Relaxed point defects in Nd2Se2S (Pnma)

Each is one defect in a periodic cell, named by the atoms that it adds and removes. Nearby atoms may have rearranged, and its site needn't be the most stable one. Unless it was free, the lattice is the bulk crystal's, which may come from another functional.

One S vacancy (Nd24S11Se24, charge +2), relaxed in r2SCAN+rVV10:
59
Lattice="0 0 11.1254 11.1743 0 0 0 12.442 0" pbc="T T T"
Nd 2.181 7.258 0.129
Se 6.991 3.101 0.642
Se 6.993 11.414 0.641
Se 6.954 7.257 0.654
Se 10.709 3.032 1.379
Se 10.618 7.26 1.398
Se 10.712 11.492 1.381
S 2.499 5.123 2.06
Nd 5.454 5.169 2.116
Nd 5.453 9.348 2.115
S 2.5 9.39 2.062
Nd 5.72 1.038 2.24
S 8.099 5.141 3.377
Nd 11.082 5.161 3.41
S 8.101 9.378 3.376
Nd 11.081 9.355 3.409
S 8.143 1.037 3.456
Nd 10.899 1.038 3.54
Se 4.929 3.063 4.169
Se 4.98 7.257 4.159
Se 4.928 11.453 4.168
Se 1.402 3.026 4.879
Se 1.389 7.259 4.873
Se 1.402 11.493 4.88
Nd 7.744 7.259 5.329
Nd 7.71 3.145 5.453
Nd 7.709 11.37 5.455
Nd 3.421 5.199 5.798
Nd 3.42 9.318 5.794
Nd 3.425 1.036 5.948
Se 9.834 5.187 6.13
Se 9.834 9.33 6.131
Se 9.75 1.038 6.238
Se 6.147 5.171 6.98
Se 6.148 9.346 6.979
Se 6.141 1.038 7.069
Nd 0.084 3.122 7.609
Nd 0.122 7.26 7.578
Nd 0.082 11.399 7.611
S 3.065 7.258 7.765
S 3.028 3.137 7.88
S 3.03 11.377 7.881
S 8.642 3.154 8.916
S 8.641 11.371 8.913
Nd 5.792 7.257 9.021
S 8.677 7.264 8.951
Nd 5.725 3.108 9.087
Nd 5.726 11.405 9.087
Se 0.564 1.037 9.638
Se 0.521 5.235 9.648
Se 0.518 9.28 9.65
Se 4.304 5.227 10.493
Se 4.303 9.291 10.494
Se 4.102 1.038 10.88
Nd 9.052 1.038 10.871
Nd 2.135 3.274 10.991
Nd 9.018 5.198 10.972
Nd 9.016 9.319 10.972
Nd 2.136 11.241 10.992

One Se vacancy (Nd24S12Se23, charge +2), relaxed in r2SCAN+rVV10:
59
Lattice="0 0 11.1254 11.1743 0 0 0 12.442 0" pbc="T T T"
Nd 2.174 3.135 0.206
Nd 2.173 11.383 0.206
Nd 2.161 7.258 0.343
Se 7.019 3.06 0.602
Se 6.962 7.259 0.605
Se 7.019 11.457 0.601
Se 10.555 3.115 1.301
Se 10.554 11.405 1.301
Se 10.538 7.26 1.378
Nd 5.453 1.041 2.065
Nd 5.517 5.171 2.118
Nd 5.52 9.35 2.119
S 2.605 1.034 2.173
S 2.514 5.117 2.279
S 2.514 9.39 2.276
Nd -0.001 1.038 3.222
Nd 10.962 5.156 3.445
Nd 10.965 9.362 3.442
S 8.068 5.176 3.465
S 8.067 9.343 3.472
S 8.565 1.035 4.128
Se 5.05 3.071 4.148
Se 5.02 7.258 4.119
Se 5.053 11.446 4.147
Se 1.29 7.258 4.858
Se 1.183 3.004 4.989
Se 1.19 11.509 4.983
Nd 7.743 7.257 5.471
Nd 7.698 3.233 5.561
Nd 3.368 5.188 5.605
Nd 3.371 9.328 5.603
Nd 7.698 11.287 5.567
Nd 3.4 1.035 5.733
Se 9.85 5.199 6.201
Se 9.854 9.314 6.202
Se 6.134 1.042 7.007
Se 6.056 5.224 6.986
Se 6.058 9.293 6.989
Nd 0.183 7.255 7.622
S 3.059 7.261 7.613
Nd 0.212 3.228 7.749
S 3.076 3.154 7.694
Nd 0.213 11.298 7.745
S 3.074 11.366 7.696
S 8.663 3.053 8.705
S 8.663 11.474 8.7
S 8.627 7.26 8.849
Nd 5.653 3.119 9.018
Nd 5.64 7.256 9.033
Nd 5.655 11.399 9.016
Se 0.611 1.037 9.616
Se 0.619 5.227 9.737
Se 0.62 9.287 9.729
Se 4.207 1.039 10.49
Se 4.215 5.191 10.548
Se 4.215 9.33 10.546
Nd 9.035 1.039 10.711
Nd 9.009 5.209 10.826
Nd 9.011 9.31 10.823

One Nd vacancy (Nd23S12Se24, charge -3), relaxed in r2SCAN+rVV10:
59
Lattice="0 0 11.1254 11.1743 0 0 0 12.442 0" pbc="T T T"
Nd 2.187 7.255 0.036
Se 6.886 3.083 0.629
Se 6.885 11.427 0.626
Se 6.94 7.258 0.665
Se 10.634 3.1 1.396
Se 10.629 7.259 1.396
Se 10.638 11.418 1.394
S 2.472 1.034 1.966
S 2.485 5.196 2.029
S 2.486 9.314 2.028
Nd 5.349 1.037 2.21
Nd 5.421 5.178 2.15
Nd 5.421 9.343 2.153
S 8.118 1.037 3.341
S 8.143 5.193 3.326
S 8.14 9.323 3.328
Nd 0.041 1.036 3.479
Nd 11.098 5.177 3.455
Nd 11.097 9.338 3.454
Se 4.989 3.154 4.157
Se 4.967 7.257 4.199
Se 4.99 11.361 4.161
Se 1.403 3.164 4.912
Se 1.403 11.352 4.912
Se 1.405 7.259 4.953
Nd 7.717 3.076 5.332
Nd 7.745 7.255 5.33
Nd 7.719 11.44 5.33
Nd 3.426 5.094 5.877
Nd 3.425 9.424 5.88
Se 9.852 1.038 6.146
Se 9.793 5.193 6.173
Se 9.789 9.319 6.174
Se 6.169 1.037 6.939
Se 6.199 5.183 6.967
Se 6.2 9.331 6.968
Nd 0.177 3.099 7.611
Nd 0.173 11.419 7.609
Nd 0.1 7.259 7.655
S 3.05 7.256 7.837
S 2.959 3.322 8.029
S 2.957 11.191 8.029
Nd 5.736 3.072 8.972
S 8.687 3.131 9.004
Nd 5.775 7.255 9.043
S 8.65 7.261 9
Nd 5.735 11.442 8.971
S 8.688 11.391 9
Se 0.514 1.034 9.678
Se 0.47 5.209 9.707
Se 0.473 9.304 9.707
Se 4.287 1.038 10.474
Se 4.328 5.211 10.519
Se 4.328 9.302 10.518
Nd 8.983 1.036 11.014
Nd 8.975 5.168 11.041
Nd 8.976 9.347 11.039
Nd 2.192 3.138 11.086
Nd 2.196 11.375 11.088

One interstitial S atom (Nd24S13Se24, charge -2), relaxed in r2SCAN+rVV10:
61
Lattice="0 0 11.1254 11.1743 0 0 0 12.442 0" pbc="T T T"
Nd 2.129 7.258 0.288
Nd 2.108 3.123 0.352
Nd 2.108 11.393 0.354
Se 6.96 7.257 0.594
Se 7.025 3.447 0.752
Se 7.015 11.058 0.757
Se 10.556 3.155 1.448
Se 10.545 7.261 1.413
Se 10.557 11.373 1.442
Nd 5.644 1.033 1.832
Nd 5.449 5.252 2.163
Nd 5.449 9.257 2.167
S 2.533 1.033 2.346
S 2.502 5.219 2.323
S 2.504 9.298 2.328
S 8.115 1.034 3.41
Nd 10.99 1.037 3.484
Nd 10.954 5.209 3.497
Nd 10.95 9.31 3.496
S 8.061 5.249 3.59
S 8.062 9.26 3.597
Se 5.056 3.086 4.07
Se 5.06 11.425 4.073
Se 5.065 7.255 4.261
Se 1.281 3.128 4.922
Se 1.314 7.263 4.935
Se 1.278 11.394 4.923
Nd 3.407 1.036 5.523
Nd 7.738 3.116 5.49
Nd 7.74 11.401 5.501
Nd 3.4 5.161 5.624
Nd 7.789 7.256 5.621
Nd 3.4 9.354 5.624
Se 9.829 1.037 6.215
Se 9.882 5.187 6.239
Se 9.881 9.322 6.244
Se 6.081 1.038 6.885
Se 6.104 5.168 7.011
Se 6.11 9.341 7.012
S 3.082 3.107 7.604
S 3.083 7.257 7.646
S 3.074 11.41 7.606
Nd 0.172 3.111 7.694
Nd 0.203 7.259 7.681
Nd 0.164 11.408 7.694
S 8.611 7.258 8.811
S 8.756 3.224 8.881
S 8.751 11.302 8.871
Nd 5.607 3.101 9.049
Nd 5.638 7.253 9.039
Nd 5.584 11.403 9.044
Se 0.624 1.035 9.706
Se 0.636 5.199 9.755
Se 0.634 9.315 9.752
S 6.7 1.022 10.231
Se 3.845 1.041 10.502
Se 4.149 5.209 10.554
Se 4.147 9.3 10.557
Nd 9.016 5.218 10.819
Nd 9.014 9.309 10.808
Nd 9.172 1.052 10.922

One interstitial S atom (Nd24S13Se24, charge -1, atomic moments summing to 0.7 μB), relaxed in r2SCAN+rVV10:
61
Lattice="0 0 11.1254 11.1743 0 0 0 12.442 0" pbc="T T T"
Nd 2.129 3.117 0.344
Nd 2.141 7.255 0.321
Nd 2.132 11.401 0.347
Se 6.952 7.257 0.626
Se 6.95 3.209 0.671
Se 6.953 11.304 0.674
Se 10.555 7.26 1.436
Se 10.569 3.138 1.468
Se 10.571 11.382 1.466
Nd 5.526 1.038 2.086
Nd 5.488 5.21 2.142
Nd 5.486 9.309 2.139
S 2.526 5.191 2.332
S 2.524 9.32 2.331
S 2.523 1.034 2.377
S 8.104 1.036 3.452
Nd 10.974 1.036 3.529
S 8.078 5.208 3.506
Nd 10.972 5.207 3.498
S 8.078 9.301 3.509
Nd 10.97 9.307 3.498
Se 5.037 3.116 4.136
Se 5.042 11.397 4.139
Se 5.045 7.257 4.191
Se 1.262 3.133 4.947
Se 1.263 11.387 4.945
Se 1.305 7.26 4.954
Nd 7.755 3.132 5.49
Nd 7.771 7.257 5.532
Nd 7.759 11.384 5.49
Nd 3.343 1.036 5.551
Nd 3.382 5.186 5.632
Nd 3.383 9.329 5.629
Se 9.858 5.208 6.232
Se 9.858 9.304 6.233
Se 9.809 1.037 6.279
Se 6.051 1.034 6.787
Se 6.098 5.202 6.976
Se 6.103 9.314 6.977
S 3.045 3.097 7.63
S 3.045 11.42 7.628
Nd 0.154 3.129 7.721
Nd 0.182 7.258 7.717
S 3.083 7.259 7.665
Nd 0.154 11.387 7.721
S 8.766 3.341 8.887
S 8.626 7.261 8.885
S 8.77 11.182 8.887
Nd 5.543 3.153 8.984
Nd 5.667 7.255 9.04
Nd 5.535 11.358 8.985
S 6.971 1.031 9.551
Se 0.622 1.036 9.766
Se 0.633 5.199 9.794
Se 0.638 9.311 9.794
Se 4.037 1.04 10.592
Se 4.171 5.217 10.567
Se 4.168 9.297 10.566
Nd 9.011 5.193 10.892
Nd 9.013 9.323 10.889
Nd 9.133 1.037 11.003

One interstitial Se atom (Nd24S12Se25, charge -2), loosely relaxed in r2SCAN+rVV10:
61
Lattice="0 0 11.1254 11.1743 0 0 0 12.442 0" pbc="T T T"
Nd 1.898 3.088 0.203
Nd 2.147 11.368 0.338
Nd 2.149 7.276 0.356
Se 7.302 3.106 0.625
Se 7.028 7.304 0.593
Se 7.022 11.359 0.594
Se 4.416 3.124 1
Se 10.521 7.271 1.391
Se 10.518 11.387 1.387
Se 10.493 3.109 1.458
Nd 5.516 9.335 2.112
Nd 5.622 0.992 2.152
Nd 5.644 5.235 2.159
S 2.376 0.903 2.27
S 2.39 5.303 2.297
S 2.551 9.33 2.347
Nd 10.994 1.024 3.456
Nd 11.001 5.186 3.459
S 8.068 9.328 3.528
Nd 10.947 9.328 3.464
S 8.093 1.031 3.564
S 8.099 5.18 3.57
Se 5.06 7.26 4.157
Se 5.058 11.404 4.158
Se 5.096 3.104 4.295
Se 1.334 3.103 4.927
Se 1.275 7.275 4.91
Se 1.276 11.392 4.918
Nd 3.365 9.329 5.542
Nd 3.412 5.187 5.64
Nd 7.769 7.238 5.559
Nd 7.765 11.419 5.554
Nd 3.418 1.028 5.663
Nd 7.761 3.106 5.653
Se 9.887 1.011 6.231
Se 9.891 5.194 6.232
Se 9.852 9.324 6.219
Se 6.089 9.33 6.9
Se 6.101 1.055 7.083
Se 6.095 5.16 7.074
S 3.096 7.317 7.555
S 3.094 11.34 7.569
Nd 0.168 3.107 7.651
S 3.034 3.111 7.739
Nd 0.215 7.277 7.654
Nd 0.208 11.373 7.656
S 8.615 3.109 8.782
S 8.647 7.288 8.807
S 8.65 11.368 8.816
Nd 5.706 7.322 8.988
Nd 5.701 11.334 8.993
Nd 5.508 3.111 9.287
Se 0.59 0.985 9.696
Se 0.591 5.217 9.704
Se 0.626 9.319 9.733
Se 4.142 0.688 10.411
Se 4.143 5.538 10.406
Se 4.196 9.327 10.558
Nd 9.039 1.022 10.783
Nd 9.042 5.192 10.781
Nd 9.044 9.33 10.844

One interstitial Se atom (Nd24S12Se25, charge -1, atomic moments summing to 0.7 μB), loosely relaxed in r2SCAN+rVV10:
61
Lattice="0 0 11.1254 11.1743 0 0 0 12.442 0" pbc="T T T"
Nd 1.963 3.106 0.071
Nd 2.147 7.262 0.286
Nd 2.149 11.391 0.276
Se 7.137 3.108 0.573
Se 7.007 7.303 0.584
Se 7.002 11.354 0.586
Se 10.523 3.111 1.38
Se 10.518 7.273 1.358
Se 10.521 11.387 1.357
Se 4.208 3.118 1.529
Nd 5.492 9.33 2.118
Nd 5.668 0.946 2.205
Nd 5.684 5.276 2.206
S 2.378 0.819 2.259
S 2.372 5.381 2.266
S 2.536 9.326 2.285
Nd 11.011 1.021 3.43
Nd 11.009 5.194 3.432
Nd 10.966 9.326 3.437
S 8.125 1.041 3.545
S 8.128 5.172 3.548
S 8.068 9.327 3.516
Se 5.058 7.279 4.189
Se 5.06 11.376 4.191
Se 5.127 3.107 4.385
Se 1.352 3.109 4.885
Se 1.298 7.279 4.911
Se 1.299 11.382 4.915
Nd 7.812 3.107 5.628
Nd 7.778 7.256 5.556
Nd 3.377 9.326 5.611
Nd 7.776 11.399 5.553
Nd 3.41 1.02 5.668
Nd 3.407 5.196 5.66
Se 9.9 1.006 6.21
Se 9.901 5.201 6.213
Se 9.857 9.325 6.201
Se 6.117 1.036 7.045
Se 6.112 5.179 7.041
Se 6.099 9.328 6.957
Nd 0.171 3.108 7.617
Nd 0.198 7.284 7.647
S 3.084 7.287 7.625
Nd 0.194 11.37 7.649
S 3.083 11.371 7.63
S 3.035 3.11 7.733
S 8.618 3.108 8.768
S 8.627 7.268 8.804
S 8.632 11.394 8.811
Nd 5.671 7.286 9.012
Nd 5.668 11.365 9.013
Nd 5.6 3.107 9.106
Se 0.57 0.987 9.674
Se 0.569 5.222 9.677
Se 0.611 9.321 9.719
Se 4.203 0.885 10.479
Se 4.197 5.334 10.477
Se 4.203 9.327 10.539
Nd 9.02 1.032 10.797
Nd 9.02 5.183 10.792
Nd 9.027 9.331 10.814

One interstitial Nd atom (Nd25S12Se24, charge +3), relaxed in r2SCAN+rVV10:
61
Lattice="0 0 11.1254 11.1743 0 0 0 12.442 0" pbc="T T T"
Nd 2.16 3.112 0.183
Nd 2.107 7.304 0.221
Nd 2.109 11.363 0.22
Se 6.755 3.109 0.328
Se 6.977 7.223 0.617
Se 6.975 11.437 0.617
Se 10.572 3.118 1.358
Se 10.533 7.235 1.362
Se 10.533 11.435 1.358
Nd 5.292 0.906 2.051
Nd 5.29 5.319 2.05
Nd 5.534 9.334 2.136
S 2.515 1.044 2.232
S 2.514 5.172 2.233
S 2.525 9.331 2.225
Nd 8.096 3.112 2.612
Nd 10.993 9.333 3.414
Nd 11.13 0.949 3.493
Nd 11.125 5.276 3.496
S 8.093 9.331 3.545
S 8.123 0.762 3.633
S 8.124 5.458 3.638
Se 5.292 3.11 4.068
Se 5.087 7.271 4.176
Se 5.086 11.392 4.177
Se 1.393 3.114 4.849
Se 1.383 7.299 4.89
Se 1.382 11.371 4.891
Nd 3.448 1.01 5.621
Nd 3.447 5.212 5.618
Nd 7.806 7.365 5.666
Nd 3.43 9.333 5.654
Nd 7.807 11.302 5.665
Nd 7.854 3.113 5.971
Se 9.938 1.013 6.223
Se 9.939 5.207 6.227
Se 9.962 9.33 6.208
Se 6.113 1.001 7.009
Se 6.113 5.221 7.009
Se 6.077 9.333 7.032
Nd 0.239 3.112 7.62
S 3.047 3.111 7.61
Nd 0.262 7.269 7.647
Nd 0.26 11.398 7.647
S 3.102 7.236 7.663
S 3.099 11.428 7.668
S 8.634 3.115 8.788
S 8.629 7.333 8.784
S 8.628 11.34 8.784
Nd 5.461 3.109 8.88
Nd 5.644 7.275 9.061
Nd 5.643 11.382 9.062
Se 0.619 1.052 9.714
Se 0.62 5.169 9.712
Se 0.591 9.331 9.723
Se 4.136 1.023 10.472
Se 4.134 5.2 10.474
Se 4.211 9.33 10.545
Nd 9.031 0.933 10.613
Nd 9.033 5.291 10.614
Nd 9.018 9.331 10.873

S in place of one Nd atom (Nd23S13Se24, charge +1), loosely relaxed in r2SCAN+rVV10:
60
Lattice="0 0 11.1254 11.1743 0 0 0 12.442 0" pbc="T T T"
Nd 2.157 7.255 0.144
Nd 2.145 3.083 0.255
Nd 2.144 11.428 0.251
Se 6.875 7.257 0.544
Se 6.967 3.119 0.684
Se 6.97 11.394 0.688
Se 10.636 7.259 1.354
Se 10.623 3.119 1.457
Se 10.62 11.4 1.459
Nd 5.429 5.185 2.039
Nd 5.433 9.334 2.046
S 2.475 1.032 2.153
Nd 5.411 1.038 2.177
S 2.515 5.221 2.176
S 2.512 9.288 2.167
S 8.137 1.036 3.275
S 8.108 5.276 3.286
S 8.111 9.24 3.287
Nd 11.019 5.195 3.486
Nd 11.022 9.324 3.484
Nd 11.145 1.039 3.564
Se 4.968 3.147 4.096
Se 5.006 7.258 4.116
Se 4.969 11.366 4.102
Se 1.314 7.261 4.925
Se 1.294 3.177 5.016
Se 1.303 11.348 5.019
Nd 7.683 3.198 5.146
Nd 7.686 11.317 5.152
Nd 7.715 7.255 5.397
Nd 3.417 5.189 5.563
Nd 3.419 9.327 5.576
Se 9.59 1.034 6.212
Se 9.728 5.195 6.192
Se 9.73 9.316 6.193
S 3.794 1.028 6.617
Se 6.181 1.034 6.917
Se 6.12 5.132 6.94
Se 6.126 9.377 6.941
Nd 0.109 7.255 7.646
S 3.07 7.256 7.646
S 3.274 2.741 7.686
Nd 11.134 3.073 7.652
Nd 11.141 11.442 7.65
S 3.282 11.754 7.691
Nd 5.682 7.254 8.937
S 8.668 3.076 9.029
S 8.663 7.256 8.958
S 8.67 11.444 9.029
Nd 5.846 3.123 9.126
Nd 5.853 11.38 9.128
Se 0.626 5.116 9.641
Se 0.626 9.389 9.641
Se 0.586 1.033 9.7
Se 4.19 5.121 10.394
Se 4.189 9.388 10.396
Se 4.305 1.035 10.532
Nd 9.031 5.199 10.988
Nd 9.033 9.314 10.984
Nd 9.043 1.036 11.111

S in place of one Nd atom (Nd23S13Se24, charge +3), loosely relaxed in r2SCAN+rVV10:
60
Lattice="0 0 11.1254 11.1743 0 0 0 12.442 0" pbc="T T T"
Nd 9.024 1.054 0.052
Nd 2.122 3.064 0.153
Nd 2.095 7.278 0.155
Nd 2.147 11.42 0.295
Se 6.673 7.123 0.475
Se 6.838 3.148 0.57
Se 6.919 11.393 0.761
Se 10.599 7.232 1.439
Se 10.633 3.135 1.455
Se 10.639 11.43 1.526
S 2.635 5.213 2.013
Nd 5.398 9.228 1.987
S 2.505 1.067 2.139
Nd 5.382 1.124 2.069
Nd 5.497 5.101 2.232
S 2.537 9.292 2.233
S 8.166 1.094 3.226
S 8.113 9.235 3.228
S 8.167 5.204 3.287
Nd 11.065 9.298 3.448
Nd 11.096 5.13 3.526
Nd 0.007 1.107 3.552
Se 5.051 7.234 4.136
Se 5.044 11.415 4.063
Se 4.964 3.066 4.18
Se 1.33 7.224 4.922
Se 1.462 3.124 5.134
Se 1.408 11.415 5.094
Nd 7.709 3.136 5.194
Nd 7.816 11.4 5.167
Nd 7.779 7.264 5.325
Nd 3.421 9.23 5.532
Nd 3.458 5.202 5.701
S 3.717 0.071 5.967
Se 9.703 1.045 6.214
Se 9.764 5.204 6.204
Se 9.802 9.396 6.158
Se 6.052 0.87 6.809
Se 6.211 5.153 6.924
Se 6.195 9.408 6.856
S 3.072 7.369 7.632
S 3.353 11.369 7.612
Nd 0.024 3.159 7.714
Nd 0.085 7.296 7.671
Nd 11.152 11.46 7.748
S 3.118 3.738 8.227
Nd 5.696 7.308 8.817
Nd 5.881 2.979 8.938
S 8.686 3.037 9.031
S 8.644 7.345 9.009
Nd 5.889 11.361 9.108
S 8.686 11.445 9.159
Se 0.608 1.023 9.711
Se 0.568 9.396 9.726
Se 0.468 5.241 9.757
Se 3.973 4.98 9.913
Se 4.248 0.987 10.389
Se 4.168 9.387 10.377
Nd 8.954 5.195 11.004
Nd 8.997 9.306 11.098

S in place of one Nd atom (Nd23S13Se24, charge -1), loosely relaxed in r2SCAN+rVV10:
60
Lattice="0 0 11.1254 11.1743 0 0 0 12.442 0" pbc="T T T"
Nd 9.007 1.035 0.021
Nd 2.191 3.07 0.082
Nd 2.187 7.256 0.059
Nd 2.189 11.442 0.08
Se 6.955 3.116 0.647
Se 6.889 7.259 0.561
Se 6.951 11.396 0.646
Se 10.653 7.259 1.349
Se 10.659 3.124 1.441
Se 10.658 11.392 1.442
Nd 5.427 5.166 2.027
Nd 5.423 9.35 2.03
S 2.501 1.031 2.066
S 2.529 5.222 2.079
S 2.529 9.285 2.073
Nd 5.41 1.039 2.224
S 8.165 1.036 3.276
S 8.128 5.243 3.301
S 8.128 9.274 3.298
Nd 0.051 1.035 3.504
Nd 11.04 5.191 3.456
Nd 11.039 9.319 3.455
Se 5.003 3.177 4.101
Se 5.007 7.258 4.113
Se 4.999 11.34 4.101
Se 1.396 3.213 4.95
Se 1.358 7.258 4.903
Se 1.395 11.301 4.951
Nd 7.709 3.1 5.268
Nd 7.749 7.254 5.348
Nd 7.71 11.408 5.263
Nd 3.453 5.189 5.598
Nd 3.452 9.328 5.605
Se 9.79 1.035 6.128
Se 9.776 5.165 6.179
Se 9.772 9.342 6.18
Se 6.181 1.037 6.922
Se 6.146 5.143 6.928
Se 6.146 9.37 6.929
S 2.576 1.03 6.968
Nd 0.115 3.022 7.633
Nd 0.101 7.256 7.626
Nd 0.108 11.489 7.631
S 3.084 7.255 7.663
S 3.004 2.827 8.047
S 3.008 11.675 8.049
Nd 5.729 7.255 8.95
Nd 5.909 3.039 9.003
S 8.738 3.095 9.035
S 8.659 7.258 8.952
S 8.737 11.426 9.033
Nd 5.908 11.472 9.001
Se 0.576 9.341 9.649
Se 0.577 5.169 9.652
Se 0.476 1.033 9.805
Se 4.255 5.114 10.345
Se 4.253 9.4 10.342
Se 4.372 1.038 10.571
Nd 9.029 5.182 10.997
Nd 9.029 9.331 10.996

S in place of one Nd atom (Nd23S13Se24, charge -3), loosely relaxed in r2SCAN+rVV10:
60
Lattice="0 0 11.1254 11.1743 0 0 0 12.442 0" pbc="T T T"
Nd 9 1.119 0.041
Nd 2.187 7.272 0.038
Nd 2.154 3.091 0.115
Se 6.864 3.166 0.602
Se 6.878 7.225 0.631
Se 6.883 11.431 0.688
Se 10.653 11.365 1.247
Se 10.637 3.131 1.417
Se 10.674 7.26 1.446
S 2.499 1 2.028
S 2.524 9.359 2.029
Nd 5.29 1.072 2.08
S 2.513 5.219 2.089
Nd 5.392 5.187 2.122
Nd 5.395 9.339 2.116
S 7.8 1.322 3.242
S 8.138 9.22 3.207
S 8.11 5.214 3.32
S 10.427 12.115 3.368
Nd 11.11 5.088 3.458
Nd 0.003 9.459 3.471
Se 4.932 3.169 4.197
Se 4.982 7.266 4.186
Se 5.025 11.389 4.164
Nd 7.949 11.535 4.904
Se 1.39 3.108 4.968
Se 1.399 7.26 4.971
Se 1.61 11.252 5.16
Nd 7.756 3.102 5.282
Nd 7.768 7.282 5.294
Nd 3.401 1.029 5.791
Nd 3.368 5.156 5.819
Nd 3.509 9.313 5.932
Se 9.835 1.031 6.149
Se 9.799 5.212 6.176
Se 9.795 9.358 6.16
Se 6.211 1.031 6.901
Se 6.188 5.211 6.935
Se 6.291 9.367 6.959
Nd 0.094 3.098 7.623
Nd 0.086 7.294 7.665
Nd 0.083 11.434 7.666
S 3.064 3.101 7.838
S 3.034 7.261 7.897
S 3.093 11.439 7.994
Nd 5.781 3.119 8.971
S 8.686 3.114 9.042
Nd 5.784 7.262 9.001
S 8.681 7.263 9.037
Nd 5.851 11.437 8.995
S 8.718 11.421 9.149
Se 0.526 1.06 9.715
Se 0.548 5.202 9.662
Se 0.502 9.37 9.759
Se 4.325 1.089 10.419
Se 4.264 5.187 10.475
Se 4.331 9.335 10.468
Nd 9.04 5.166 11.079
Nd 8.936 9.286 11.113
Nd 2.3 11.464 11.101

S in place of one Nd atom (Nd23S13Se24, charge +2, atomic moments summing to 0.7 μB), loosely relaxed in r2SCAN+rVV10:
60
Lattice="0 0 11.1254 11.1743 0 0 0 12.442 0" pbc="T T T"
Nd 9.022 1.04 0.023
Nd 2.099 7.281 0.132
Nd 2.116 3.059 0.156
Nd 2.154 11.418 0.252
Se 6.698 7.102 0.476
Se 6.853 3.15 0.591
Se 6.94 11.385 0.703
Se 10.605 7.243 1.42
Se 10.625 3.14 1.46
Se 10.636 11.428 1.5
S 2.648 5.212 2.006
Nd 5.422 9.247 1.997
S 2.492 1.063 2.122
Nd 5.384 1.071 2.101
Nd 5.51 5.12 2.24
S 2.522 9.297 2.178
S 8.16 1.091 3.232
S 8.149 9.221 3.215
S 8.175 5.199 3.299
Nd 11.087 9.307 3.446
Nd 11.12 5.168 3.508
Nd 0.005 1.097 3.55
Se 5.062 11.332 3.973
Se 5.046 7.257 4.144
Se 4.966 3.083 4.167
Se 1.365 7.256 4.916
Se 1.461 3.152 5.114
Se 1.403 11.43 5.081
Nd 7.764 11.383 5.127
Nd 7.705 3.135 5.2
Nd 7.785 7.268 5.321
Nd 3.467 9.331 5.582
Nd 3.473 5.232 5.701
Se 9.797 9.384 6.142
S 3.597 0.121 6.24
Se 9.691 1.051 6.193
Se 9.787 5.209 6.183
Se 5.988 0.85 6.859
Se 6.224 5.154 6.935
Se 6.198 9.4 6.874
Nd 0.099 7.304 7.649
Nd 0.034 3.156 7.697
S 3.079 7.376 7.651
Nd 11.164 11.454 7.71
S 3.189 11.307 7.801
S 3.132 3.736 8.206
Nd 5.71 7.298 8.835
Nd 5.888 2.974 8.957
S 8.692 3.049 9.023
S 8.653 7.332 8.986
Nd 5.873 11.339 9.109
S 8.696 11.441 9.107
Se 0.593 1.034 9.698
Se 0.47 5.24 9.735
Se 0.559 9.388 9.718
Se 3.974 4.967 9.914
Se 4.254 0.997 10.417
Se 4.191 9.349 10.403
Nd 8.964 5.198 11
Nd 8.997 9.306 11.066

Se in place of one Nd atom (Nd23S12Se25, charge +1), loosely relaxed in r2SCAN+rVV10:
60
Lattice="0 0 11.1254 11.1743 0 0 0 12.442 0" pbc="T T T"
Nd 2.145 3.083 0.244
Nd 2.156 7.256 0.153
Nd 2.147 11.427 0.241
Se 6.877 7.258 0.554
Se 6.962 3.119 0.682
Se 6.964 11.394 0.684
Se 10.614 3.119 1.448
Se 10.625 7.259 1.358
Se 10.616 11.4 1.448
S 2.478 1.031 2.147
Nd 5.434 5.187 2.053
Nd 5.438 9.334 2.062
Nd 5.416 1.037 2.164
S 2.52 5.215 2.179
S 2.517 9.295 2.174
S 8.133 1.036 3.29
S 8.107 5.263 3.305
S 8.106 9.253 3.306
Nd 11.133 1.038 3.545
Nd 11.023 5.195 3.479
Nd 11.026 9.323 3.476
Se 4.973 3.131 4.119
Se 5.01 7.257 4.127
Se 4.976 11.382 4.127
Se 1.317 7.261 4.927
Se 1.299 3.166 4.998
Se 1.31 11.357 5.004
Nd 7.703 3.188 5.179
Nd 7.707 11.328 5.187
Nd 7.723 7.255 5.406
Nd 3.413 5.187 5.585
Nd 3.415 9.324 5.597
Se 9.634 1.034 6.203
Se 9.748 5.192 6.193
Se 9.751 9.319 6.192
Se 3.73 1.028 6.453
Se 6.186 1.035 6.921
Se 6.127 5.136 6.943
Se 6.133 9.373 6.947
Nd 11.168 3.074 7.649
Nd 0.114 7.256 7.649
Nd 11.173 11.439 7.648
S 3.227 2.852 7.701
S 3.069 7.254 7.658
S 3.235 11.644 7.71
Nd 5.685 7.252 8.945
S 8.665 3.075 9.012
S 8.661 7.259 8.955
S 8.664 11.445 9.01
Nd 5.834 3.126 9.119
Nd 5.838 11.38 9.121
Se 0.586 1.032 9.701
Se 0.617 5.125 9.653
Se 0.615 9.381 9.653
Se 4.194 5.128 10.408
Se 4.194 9.381 10.409
Se 4.298 1.037 10.52
Nd 9.024 5.196 10.978
Nd 9.028 9.318 10.976
Nd 9.038 1.036 11.088
